Relaxed structures from a DFT study of Al on Si's site in TiSi2 (Fddd)

They can include metastable forms and reference structures, such as a clean host or a free molecule. Learned potentials proposed many of the starting structures, and made any amorphous part.

A periodic cell (AlSi63Ti32), relaxed in PBEsol:
96
Lattice="0 8.1787 -8.4994 0 -8.1787 -8.4994 -9.5211 8.1787 0" pbc="T T T"
Si -1.189 -0.726 -14.876
Ti -1.189 1.988 -14.876
Si -3.539 3.399 -14.865
Si -5.948 4.796 -14.875
Ti -8.329 6.13 -14.878
Si -8.328 8.888 -14.879
Si 0.001 -2.756 -12.757
Si -2.383 -1.339 -12.753
Ti -0.001 0.001 -12.754
Si -4.757 2.753 -12.752
Si -0.018 2.767 -12.765
Ti -7.139 4.086 -12.756
Si -7.143 6.845 -12.751
Ti -4.759 8.172 -12.751
Si -7.143 9.511 -12.753
Si -2.384 1.329 -12.744
Ti -2.402 4.072 -12.696
Si -4.762 5.419 -12.745
Si -1.195 -4.798 -10.639
Ti -1.188 -2.044 -10.636
Si -3.571 -0.709 -10.628
Si -5.95 0.711 -10.626
Si -1.19 0.707 -10.626
Ti -8.329 2.047 -10.63
Ti -3.571 2.047 -10.622
Si -5.95 3.378 -10.626
Si -1.184 3.381 -10.613
Si -8.324 4.801 -10.642
Si -3.576 4.802 -10.609
Ti -5.95 6.138 -10.626
Ti -1.191 6.134 -10.617
Si -8.338 7.47 -10.622
Si -3.562 7.47 -10.63
Si -5.95 8.886 -10.626
Ti -8.333 10.223 -10.631
Si -8.332 12.975 -10.628
Ti -9.498 4.072 -8.556
Si -2.362 -5.411 -8.487
Si -2.386 -2.747 -8.518
Si -0.013 -1.374 -8.486
Si -4.761 -1.34 -8.51
Ti -7.138 -0.003 -8.502
Ti -2.382 0.002 -8.502
Si -9.516 1.328 -8.508
Si -4.761 1.335 -8.498
Si -7.143 2.752 -8.5
Si -2.379 2.752 -8.497
Ti -4.761 4.086 -8.496
Si -7.138 5.419 -8.507
Si -2.38 5.423 -8.495
Si -4.757 6.845 -8.501
Ti -7.14 8.172 -8.501
Ti -2.378 8.179 -8.498
Si -9.519 9.508 -8.502
Si -4.757 9.511 -8.499
Si -7.14 10.928 -8.503
Ti -9.517 12.265 -8.498
Ti -4.762 12.259 -8.5
Si -7.139 13.599 -8.501
Si -9.517 15.018 -8.499
Al -1.189 -3.4 -6.376
Ti -3.599 -2.029 -6.382
Si -5.952 -0.712 -6.378
Si -1.189 -0.699 -6.376
Si -3.57 0.708 -6.375
Ti -5.953 2.045 -6.376
Ti -1.189 2.039 -6.376
Si -8.361 3.398 -6.387
Si -3.57 3.376 -6.374
Si -5.952 4.796 -6.377
Si -1.189 4.791 -6.376
Ti -8.301 6.15 -6.371
Ti -3.571 6.129 -6.374
Si -5.948 7.467 -6.375
Si -8.33 8.887 -6.378
Si -3.572 8.888 -6.374
Ti -5.947 10.224 -6.377
Si -8.33 11.555 -6.378
Si -2.365 -1.374 -4.266
Si -2.381 1.329 -4.251
Si 0 2.752 -4.256
Ti -7.138 4.08 -4.252
Ti -2.383 4.086 -4.255
Si -4.761 5.42 -4.252
Ti -9.518 8.181 -4.251
Ti -4.762 8.176 -4.251
Si -7.139 9.513 -4.255
Si -4.76 2.749 -4.249
Si -9.514 5.432 -4.235
Si -7.138 6.839 -4.242
Si -1.189 0.707 -2.127
Ti -3.567 2.045 -2.122
Si -5.95 3.379 -2.127
Si -3.568 4.796 -2.125
Ti -5.95 6.133 -2.127
Si -8.329 7.47 -2.125
